Relaxed structures from a DFT study of interstitial H near the interface of amorphous SiO2 on amorphous InGaZnO4 (model 2)

They can include metastable forms and reference structures, such as a clean host or a free molecule. Learned potentials proposed many of the starting structures, and made any amorphous part.

A periodic cell (Ga20HIn20O150Si35Zn20, charge +1), relaxed in HSE06:
246
Lattice="11 0 0 0 11 0 0 0 26.7144" pbc="T T T"
In 10.926 9.032 0.043
In 8.384 5.794 0.129
O 3.351 9.01 0.084
O 7.052 1.38 0.21
Zn 9.069 1.161 0.271
O 7.276 3.933 0.576
Zn 10.659 3.585 0.698
O 6.71 6.92 0.764
O 9.731 10.518 1.003
O 6.676 9.46 1.067
Ga 2.473 10.509 1.083
Zn 5.928 0.234 1.206
Zn 2.581 7.492 1.202
O 9.7 7.77 1.239
O 3.957 6.267 1.73
O 9.507 2.399 1.831
Zn 2.292 2.547 1.801
O 1.364 9.139 1.755
O 4.17 10.976 1.794
O 0.979 4.072 2.079
O 9.062 5.322 2.114
O 1.587 0.826 2.153
In 8.478 9.204 2.272
Zn 10.682 6.548 2.364
Zn 10.532 0.725 2.492
In 5.717 6.659 2.621
In 7.894 3.427 2.653
O 3.533 3.356 2.945
O 1.472 6.834 2.93
In 2.845 5.263 3.223
O 6.563 1.973 3.33
O 7.464 7.64 3.474
Ga 4.497 10.256 3.493
O 8.895 10.789 3.545
Ga 1.593 8.583 3.631
O 6.747 5.072 3.668
O 3.475 8.758 3.731
O 6.3 10.209 3.787
In 0.068 3.618 3.881
Ga 8.48 5.982 3.86
Zn 4.78 2.406 4.038
Zn 1.881 0.813 4.316
O 0.14 1.639 4.259
Ga 7.315 0.663 4.449
O 9.136 4.066 4.42
O 4.431 6.277 4.435
O 10.063 6.725 4.426
O 3.824 0.633 4.517
O 0.88 10.001 4.611
O 1.543 4.659 5.092
Zn 6.86 8.694 5.135
Zn 10.04 0.091 5.173
Ga 5.715 5.158 5.358
Ga 3.684 7.726 5.475
O 1.757 7.786 5.55
O 8.589 1.356 5.639
O 4.542 3.673 5.588
O 5 9.02 5.973
In 0.223 6.371 6.142
O 8.287 9.579 6.127
Ga 2.757 3.641 6.164
O 6.625 6.73 6.153
O 6.145 0.977 6.253
O 2.333 1.833 6.294
In 8.995 3.246 6.426
O 7.022 4.228 6.432
In 4.288 0.079 6.537
Ga 1.075 9.493 6.472
O 10.989 10.993 6.923
O 3.937 6.697 7.048
O 9.529 5.32 7.101
Zn 7.838 0.389 7.304
Zn 6.144 2.692 7.308
Ga 7.716 5.798 7.348
O 2.677 9.893 7.275
Ga 0.871 1.511 7.431
O 10.853 3.033 7.393
Zn 5.53 7.757 7.509
O 10.851 8.345 7.46
Ga 9.027 8.842 7.603
O 2.801 4.142 7.916
O 8.04 2.272 8.148
O 1.037 6.114 8.185
Ga 2.942 5.978 8.389
O 8.196 7.396 8.364
O 4.394 0.627 8.604
Zn 10.927 4.54 8.625
O 8.36 10.126 8.807
Zn 3.309 2.54 8.914
O 5.386 3.078 9.033
O 1.628 1.489 9.108
O 7.169 5.26 9.092
O 5.409 8.76 9.071
In 3.527 9.716 9.188
Ga 0.638 7.836 9.251
O 2.547 7.755 9.561
Ga 8.6 2.706 9.827
O 4.148 5.778 9.83
Ga 8.685 6.195 9.842
Ga 5.629 4.665 9.942
Zn 9.819 10.581 10.043
O 9.487 4.399 10.139
O 0.489 9.585 10.076
O 9.951 1.518 10.213
O 10.296 7.096 10.248
In 7.01 8.972 10.326
In 5.259 1.348 10.429
Ga 0.68 2.007 10.571
O 3.7 2.656 10.89
O 1.052 3.804 10.925
O 7.345 2.166 11.103
O 3.476 10.583 11.069
Ga 3.681 7.09 11.16
O 7.859 7.149 11.206
O 6.091 10.653 11.323
O 8.712 9.746 11.544
Ga 2.747 3.914 11.727
O 5.902 4.772 11.77
In 1.561 10.127 11.772
Zn 10.588 4.691 11.932
O 5.285 7.88 11.894
O 0.927 1.114 12.146
O 2.996 5.693 12.277
In 9.642 7.964 12.264
O 2.696 8.28 12.295
In 7.645 0.426 12.433
Zn 6.898 3.398 12.67
O 10.769 6.332 12.848
In 6.674 6.436 12.794
In 4.389 9.662 12.761
Zn 1.444 7.09 13.218
O 0.308 9.066 13.344
O 6.231 1.82 13.501
O 2.624 3.453 13.507
O 8.074 4.713 13.545
O 10.339 3.431 13.61
O 2.44 10.501 13.819
O 8.944 0.671 13.904
In 0.986 2.127 13.934
O 8.157 7.584 13.871
O 5.573 10.477 14.212
In 3.476 5.143 14.297
O 5.298 6.268 14.462
Si 1.141 9.877 14.515
Si 9.172 4.067 14.566
Si 5.64 0.99 14.766
O 0.167 0.088 15.023
O 2.193 6.56 15.12
O 4.207 1.599 15.223
Si 9.53 10.968 15.191
Si 8.194 8.095 15.399
O 9.021 9.464 15.414
O 8.326 3.022 15.477
O 9.881 5.011 15.695
O 4.052 8.284 15.672
O 1.694 2.466 15.783
Si 5.318 7.282 15.757
O 1.459 8.961 15.801
O 6.638 8.168 15.887
O 6.614 1.137 16.07
Si 3.23 2.467 16.139
Si 2.544 7.817 16.097
O 3.912 4.051 16.184
O 9.193 0.776 16.543
Si 7.992 1.849 16.527
O 8.875 7.2 16.548
Si 9.485 5.798 17.043
O 5.094 6.284 17.014
Si 4.695 4.789 17.46
O 3.316 2.031 17.684
O 2.575 7.56 17.68
O 6.004 3.98 17.837
O 7.96 2.415 18.044
O 8.39 5.033 17.957
O 10.735 6.104 18.026
O 0.946 0.793 18.346
Si 7.457 3.858 18.533
O 3.735 4.822 18.734
H 7.419 8.636 18.656
Si 2.16 1.815 18.771
O 10.292 9.658 18.921
O 1.472 3.178 19.28
Si 2.586 7.895 19.255
Si 10.994 0.034 19.406
O 7.706 9.069 19.459
Si 10.888 6.477 19.6
O 2.95 9.438 19.57
O 1.158 7.442 19.829
Si 9.234 8.918 19.949
O 9.817 0.981 20.034
O 3.006 1.096 19.957
O 7.37 3.947 20.145
O 3.69 7.043 20.059
O 9.624 7.355 20.115
Si 3.815 5.448 20.229
O 0.079 5.098 20.439
Si 2.572 10.668 20.542
Si 1.244 3.992 20.659
O 0.966 10.671 20.691
O 5.222 5.212 20.934
O 2.616 4.765 21.06
O 9.332 9.787 21.345
Si 9.268 0.42 21.45
Si 6.556 4.487 21.434
O 7.674 0.694 21.758
O 0.904 2.901 21.795
O 3.327 10.613 21.967
O 6.04 3.197 22.306
O 7.417 5.499 22.318
O 5.818 9.703 22.435
O 10.084 1.128 22.636
Si 6.93 10.811 22.856
Si 4.474 10.408 23.012
Si 0.181 2.235 23.071
O 8.213 7.858 23.345
O 5.547 0.823 23.381
O 9.74 5.844 23.534
Si 8.166 6.234 23.563
Si 5.575 2.541 23.668
O 10.469 3.409 23.893
O 7.91 10.351 24.022
O 1.242 1.492 24.056
O 4.097 2.909 24.203
O 1.159 5.441 24.316
O 3.854 9.861 24.351
Si 10.63 4.908 24.471
Si 8.7 8.938 24.453
O 3.196 7.277 24.727
O 6.667 2.802 24.815
O 10.239 9.142 24.804
O 7.541 5.814 24.963
Si 2.18 6.147 25.358
Si 3.918 8.582 25.376
O 5.504 8.334 25.534
Si 1.163 1.35 25.675
Si 3.605 3.346 25.711
O 3.143 4.872 25.812
O 8.051 8.473 25.867
O 10.16 4.896 26.041
O 1.492 10.866 26.208
O 10.784 1.932 26.252
O 2.39 2.375 26.261
Si 6.48 2.835 26.444
O 1.353 6.888 26.521
Si 6.657 8.303 26.64
O 4.865 2.979 26.677

A periodic cell (Ga20HIn20O150Si35Zn20, net moment 1 μB), relaxed in HSE06:
246
Lattice="11 0 0 0 11 0 0 0 26.7144" pbc="T T T"
In 8.299 5.675 0.041
O 6.934 1.4 0.096
O 3.572 9.164 0.131
Zn 8.989 1.162 0.213
In 0.049 9.038 0.157
O 7.199 3.885 0.503
Zn 10.656 3.57 0.636
O 6.725 6.894 0.744
Zn 5.878 0.119 0.965
O 6.839 9.466 0.953
O 9.759 10.578 0.983
Ga 2.549 10.625 1.093
Zn 2.763 7.665 1.265
O 9.832 7.898 1.44
Zn 2.299 2.654 1.702
O 4.006 6.304 1.718
O 4.23 0.09 1.821
O 9.466 2.417 1.751
O 1.512 9.247 1.817
O 0.934 4.144 2.041
O 9.024 5.337 2.045
O 1.622 0.933 2.145
Zn 10.749 6.497 2.331
In 8.534 9.256 2.301
Zn 10.542 0.794 2.426
In 7.868 3.439 2.593
In 5.758 6.689 2.614
O 3.493 3.397 2.947
O 1.519 6.879 2.943
In 2.867 5.319 3.205
O 6.571 2.032 3.382
O 7.48 7.655 3.471
Ga 4.543 10.299 3.485
O 8.907 10.858 3.538
O 6.748 5.086 3.643
Ga 1.63 8.623 3.639
O 3.528 8.79 3.735
Ga 8.497 5.989 3.799
O 6.335 10.21 3.789
In 0.072 3.657 3.857
Zn 4.766 2.429 3.997
O 0.135 1.675 4.223
Zn 1.891 0.857 4.26
Ga 7.328 0.69 4.433
O 9.127 4.061 4.374
O 4.439 6.296 4.428
O 10.092 6.668 4.399
O 3.836 0.654 4.514
O 0.903 10.037 4.609
Zn 10.068 0.133 5.139
O 1.535 4.68 5.091
Zn 6.862 8.699 5.127
Ga 5.72 5.157 5.325
Ga 3.698 7.742 5.469
O 1.77 7.81 5.546
O 8.596 1.357 5.648
O 4.538 3.683 5.571
O 5.013 9.024 5.991
Ga 2.754 3.65 6.138
In 0.237 6.364 6.114
O 6.618 6.729 6.136
O 8.295 9.572 6.103
O 6.148 0.969 6.25
O 2.321 1.845 6.264
In 8.99 3.255 6.389
O 7.02 4.225 6.401
In 4.291 0.073 6.522
Ga 1.07 9.505 6.458
O 10.974 10.995 6.91
O 3.926 6.697 7.037
O 9.521 5.318 7.09
Zn 7.841 0.387 7.284
Zn 6.14 2.69 7.272
Ga 7.711 5.793 7.317
O 2.671 9.899 7.262
Ga 0.862 1.514 7.396
O 10.838 3.03 7.373
O 10.845 8.338 7.432
Zn 5.535 7.735 7.5
Ga 9.023 8.834 7.577
O 2.789 4.135 7.896
O 8.023 2.276 8.126
O 1.02 6.1 8.159
O 8.181 7.395 8.345
Ga 2.924 5.971 8.366
O 4.388 0.599 8.592
Zn 10.907 4.529 8.605
O 8.341 10.114 8.782
Zn 3.299 2.522 8.878
O 5.365 3.058 8.995
O 1.621 1.469 9.071
O 7.141 5.256 9.054
O 5.39 8.718 9.07
Ga 0.615 7.815 9.217
In 3.519 9.685 9.163
O 2.523 7.731 9.539
Ga 8.571 2.683 9.807
O 4.121 5.752 9.808
Ga 8.662 6.174 9.812
Ga 5.605 4.645 9.897
O 0.46 9.564 10.028
Zn 9.793 10.562 10.026
O 9.451 4.377 10.118
O 9.926 1.497 10.178
O 10.274 7.071 10.218
In 7.01 8.95 10.285
In 5.247 1.322 10.399
Ga 0.658 1.973 10.524
O 3.68 2.621 10.855
O 1.02 3.772 10.874
O 3.445 10.535 11.046
O 7.312 2.118 11.079
Ga 3.651 7.045 11.144
O 7.825 7.118 11.171
O 6.057 10.61 11.293
O 8.685 9.713 11.515
Ga 2.711 3.871 11.683
O 5.866 4.729 11.723
In 1.528 10.077 11.727
Zn 10.541 4.635 11.897
O 5.242 7.828 11.889
O 0.893 1.064 12.09
In 9.611 7.919 12.236
O 2.96 5.64 12.254
O 2.65 8.228 12.268
In 7.592 0.375 12.42
Zn 6.824 3.341 12.637
In 4.346 9.608 12.735
O 10.73 6.274 12.81
In 6.637 6.385 12.754
Zn 1.419 6.999 13.165
O 0.255 9.029 13.276
O 6.147 1.771 13.475
O 10.277 3.344 13.531
O 2.57 3.381 13.454
O 8.021 4.643 13.485
O 8.122 7.525 13.817
O 2.387 10.458 13.776
O 8.91 0.616 13.866
In 0.934 2.057 13.881
O 5.521 10.423 14.184
In 3.432 5.037 14.282
O 5.254 6.158 14.414
Si 9.112 3.973 14.496
Si 1.089 9.816 14.458
Si 5.567 0.934 14.746
O 0.117 0.017 14.991
O 2.143 6.469 15.059
O 4.131 1.52 15.223
Si 9.481 10.902 15.156
O 8.26 2.93 15.402
Si 8.156 8.021 15.354
O 8.961 9.403 15.361
O 9.826 4.906 15.615
O 4.009 8.186 15.604
O 1.605 2.387 15.736
Si 5.276 7.182 15.704
O 1.411 8.874 15.718
O 6.597 8.062 15.819
O 6.553 1.071 16.037
Si 2.495 7.733 16.025
Si 3.124 2.35 16.152
O 3.797 3.942 16.194
O 9.138 0.705 16.504
Si 7.938 1.777 16.481
O 8.889 7.121 16.456
O 5.043 6.179 16.949
Si 9.411 5.692 16.958
Si 4.617 4.705 17.429
O 2.496 7.482 17.601
O 3.161 1.832 17.669
O 5.9 3.848 17.789
O 8.253 4.966 17.82
O 10.675 5.879 17.941
O 7.917 2.352 17.991
Si 7.371 3.786 18.463
O 0.79 0.705 18.601
O 3.672 4.82 18.701
Si 2.091 1.68 18.86
Si 2.432 7.873 19.163
O 1.53 3.121 19.301
O 2.701 9.43 19.443
Si 10.78 6.324 19.496
O 10.044 9.722 19.505
O 0.999 7.369 19.684
Si 10.906 0.053 19.808
O 9.442 7.139 19.92
O 2.994 0.992 20.019
O 3.573 7.093 19.982
O 7.3 3.89 20.067
Si 3.798 5.517 20.163
O 0.081 5.008 20.402
O 9.941 1.193 20.461
Si 1.311 3.98 20.648
Si 9.54 8.616 20.635
Si 2.569 10.552 20.611
O 5.261 5.367 20.766
O 2.641 4.824 21.036
O 0.994 10.654 20.965
O 8.079 9.109 21.178
Si 6.489 4.502 21.332
H 10.526 8.464 21.69
O 1.096 2.919 21.835
O 3.445 10.248 21.894
O 7.811 0.653 22.005
Si 9.386 1.008 21.971
O 5.852 3.317 22.216
O 7.43 5.458 22.195
Si 7.494 10.072 22.341
O 5.915 9.833 22.462
O 10.113 10.63 22.55
O 9.859 2.216 22.926
Si 4.575 10.564 22.981
O 4.904 1.118 23.207
Si 0.431 2.516 23.234
O 9.689 5.111 23.444
O 8.714 7.442 23.398
Si 5.294 2.635 23.546
Si 8.26 5.886 23.508
O 8.163 9.881 23.818
O 1.185 1.308 24.018
O 3.928 3.323 24.132
O 0.63 3.698 24.294
O 0.963 6.192 24.336
O 4.013 9.988 24.37
Si 8.984 8.626 24.464
Si 10.83 5.062 24.556
O 6.428 2.784 24.705
O 3.28 7.44 24.816
O 7.507 5.587 24.871
O 10.462 8.933 24.926
Si 2.13 6.466 25.418
Si 4.069 8.74 25.38
O 5.644 8.375 25.485
Si 1.141 1.348 25.649
Si 3.448 3.55 25.657
O 2.834 5.026 25.848
O 8.212 8.171 25.843
O 10.228 5.021 26.079
O 10.731 1.921 26.187
O 2.326 2.447 26.218
Si 6.327 2.857 26.326
O 1.531 10.908 26.256
O 4.731 3.16 26.611
Si 6.787 8.254 26.583
O 1.412 7.181 26.667

A periodic cell (Ga20HIn20O150Si35Zn20, charge -1), relaxed in HSE06:
246
Lattice="11 0 0 0 11 0 0 0 26.7144" pbc="T T T"
In 8.31 5.661 0.001
O 6.94 1.394 0.109
In 0.045 9.053 0.148
O 3.603 9.154 0.095
Zn 8.998 1.163 0.181
O 7.219 3.871 0.503
Zn 10.684 3.559 0.61
Zn 5.863 0.056 0.85
O 6.735 6.836 0.788
O 6.833 9.418 0.939
O 9.753 10.594 0.995
Ga 2.579 10.608 1.065
Zn 2.774 7.658 1.213
O 9.883 7.947 1.506
O 9.491 2.426 1.747
Zn 2.329 2.644 1.669
O 4.001 6.306 1.722
O 4.256 0.079 1.795
O 1.549 9.235 1.8
O 0.96 4.139 2.028
O 9.041 5.351 2.039
O 1.648 0.923 2.132
Zn 10.756 6.493 2.328
In 8.528 9.272 2.299
Zn 10.559 0.799 2.403
In 7.885 3.445 2.575
In 5.752 6.687 2.626
O 3.491 3.386 2.955
O 1.52 6.871 2.952
In 2.863 5.31 3.19
O 6.595 2.059 3.411
O 7.479 7.664 3.481
Ga 4.564 10.304 3.463
O 8.915 10.866 3.548
O 6.76 5.089 3.648
Ga 1.65 8.62 3.616
O 3.548 8.794 3.739
In 0.078 3.648 3.828
Ga 8.503 6.002 3.785
O 6.349 10.216 3.796
Zn 4.782 2.433 3.992
Zn 1.911 0.843 4.214
O 0.16 1.67 4.216
Ga 7.347 0.697 4.427
O 9.143 4.056 4.37
O 4.44 6.288 4.433
O 10.089 6.67 4.416
O 3.849 0.654 4.497
O 0.923 10.03 4.596
Zn 10.089 0.144 5.128
O 1.537 4.668 5.091
Zn 6.865 8.705 5.128
Ga 5.733 5.154 5.323
Ga 3.707 7.744 5.467
O 4.551 3.681 5.577
O 1.781 7.808 5.55
O 8.608 1.353 5.66
O 5.019 9.027 5.999
Ga 2.764 3.647 6.134
In 0.25 6.354 6.107
O 6.619 6.725 6.144
O 8.291 9.574 6.117
O 6.15 0.971 6.259
O 2.354 1.838 6.284
In 9.003 3.254 6.383
O 7.034 4.224 6.402
Ga 1.084 9.498 6.445
In 4.286 0.086 6.514
O 10.991 10.992 6.897
O 3.929 6.706 7.044
O 9.531 5.311 7.099
Zn 7.842 0.383 7.283
Zn 6.147 2.692 7.269
Ga 7.721 5.791 7.316
O 2.677 9.904 7.265
Ga 0.878 1.508 7.392
O 10.851 3.023 7.375
O 10.854 8.342 7.435
Zn 5.542 7.738 7.501
Ga 9.033 8.836 7.581
O 2.796 4.138 7.893
O 8.029 2.278 8.129
O 1.024 6.101 8.162
O 8.193 7.393 8.343
Ga 2.927 5.973 8.366
O 4.393 0.602 8.596
Zn 10.908 4.528 8.602
O 8.347 10.113 8.789
Zn 3.302 2.522 8.872
O 5.37 3.065 8.993
O 1.625 1.466 9.074
O 7.142 5.262 9.055
O 5.396 8.715 9.075
Ga 0.617 7.82 9.216
In 3.528 9.689 9.163
O 2.523 7.739 9.545
Ga 8.572 2.685 9.811
O 4.116 5.754 9.815
Ga 8.665 6.178 9.812
Ga 5.606 4.652 9.896
O 0.453 9.568 10.032
Zn 9.788 10.57 10.041
O 9.452 4.381 10.122
O 9.93 1.503 10.181
O 10.277 7.075 10.221
In 7.013 8.958 10.29
In 5.254 1.333 10.399
Ga 0.663 1.979 10.524
O 3.681 2.628 10.851
O 1.024 3.778 10.872
O 7.313 2.123 11.084
O 3.444 10.53 11.051
Ga 3.647 7.049 11.153
O 7.824 7.123 11.169
O 6.055 10.618 11.29
O 8.679 9.719 11.525
Ga 2.716 3.879 11.684
O 5.871 4.734 11.72
In 1.526 10.079 11.726
Zn 10.544 4.64 11.899
O 5.238 7.835 11.896
O 0.897 1.07 12.09
In 9.611 7.924 12.239
O 2.963 5.643 12.265
O 2.645 8.229 12.277
In 7.571 0.375 12.441
Zn 6.833 3.352 12.641
O 10.735 6.281 12.81
In 6.637 6.39 12.757
In 4.335 9.609 12.751
Zn 1.423 6.998 13.185
O 0.251 9.04 13.271
O 2.57 3.381 13.45
O 6.131 1.792 13.477
O 10.282 3.361 13.534
O 8.03 4.66 13.475
O 8.12 7.536 13.811
O 2.385 10.462 13.776
O 8.923 0.64 13.85
In 0.932 2.063 13.882
O 5.532 10.444 14.175
In 3.426 5.028 14.304
O 5.252 6.152 14.409
Si 9.115 3.993 14.499
Si 1.085 9.822 14.458
Si 5.559 0.953 14.753
O 0.115 0.023 14.987
O 2.144 6.469 15.075
O 4.119 1.519 15.236
Si 9.476 10.923 15.15
O 8.934 9.431 15.339
O 8.252 2.946 15.387
Si 8.153 8.034 15.351
O 9.823 4.925 15.619
O 4.008 8.19 15.578
O 1.598 2.397 15.733
Si 5.27 7.18 15.698
O 1.407 8.871 15.707
O 6.592 8.059 15.809
O 6.553 1.092 16.034
Si 2.499 7.742 16.036
Si 3.11 2.344 16.177
O 3.787 3.937 16.207
O 8.906 7.147 16.441
O 9.136 0.731 16.491
Si 7.937 1.803 16.483
O 5.024 6.179 16.938
Si 9.41 5.715 16.967
Si 4.602 4.711 17.444
O 2.519 7.526 17.609
O 3.135 1.816 17.682
O 5.888 3.858 17.799
O 8.222 4.997 17.792
O 7.919 2.386 17.982
O 10.666 5.889 17.951
Si 7.365 3.815 18.468
O 0.786 0.696 18.66
O 3.652 4.84 18.704
Si 2.079 1.67 18.899
Si 2.433 7.899 19.185
O 1.536 3.133 19.303
Si 10.761 6.354 19.515
O 2.685 9.452 19.474
O 10.059 9.728 19.569
O 1.015 7.356 19.681
Si 10.895 0.067 19.898
O 9.44 7.173 19.915
O 3.011 1.008 20.046
O 3.581 7.109 19.986
O 7.305 3.929 20.064
Si 3.781 5.532 20.174
O 0.063 5.017 20.4
O 9.926 1.251 20.457
Si 1.29 3.989 20.648
Si 9.503 8.648 20.72
Si 2.578 10.571 20.659
O 5.246 5.364 20.762
O 2.62 4.839 21.04
O 1.016 10.701 21.038
O 7.972 8.982 21.171
Si 6.491 4.53 21.337
H 10.53 8.359 21.712
O 1.075 2.921 21.828
Si 9.261 0.958 21.924
O 3.489 10.241 21.908
O 7.645 0.799 21.991
O 5.868 3.349 22.228
O 7.426 5.507 22.181
O 9.541 10.428 22.296
O 6.017 9.899 22.388
Si 7.682 10.126 22.358
Si 4.69 10.55 22.938
O 9.888 2.041 22.964
O 4.872 1.131 23.226
Si 0.427 2.443 23.21
O 9.666 5.062 23.425
Si 5.315 2.626 23.537
Si 8.267 5.898 23.5
O 8.787 7.429 23.46
O 1.237 1.276 24.012
O 7.892 9.791 24
O 3.959 3.351 24.133
O 0.603 3.639 24.277
O 0.951 6.149 24.318
O 4.137 9.952 24.346
Si 10.819 5.012 24.523
Si 8.92 8.66 24.505
O 6.441 2.772 24.712
O 7.494 5.557 24.848
O 3.255 7.435 24.789
O 10.391 9.059 24.954
Si 4.105 8.706 25.341
Si 2.114 6.454 25.393
O 5.645 8.233 25.51
Si 1.17 1.335 25.634
Si 3.467 3.556 25.647
O 2.828 5.023 25.851
O 8.253 8.046 25.913
O 10.233 4.992 26.06
O 10.762 1.897 26.196
O 2.35 2.441 26.215
Si 6.335 2.85 26.323
O 1.553 10.896 26.252
O 4.742 3.17 26.62
O 1.398 7.177 26.644
Si 6.798 8.177 26.595
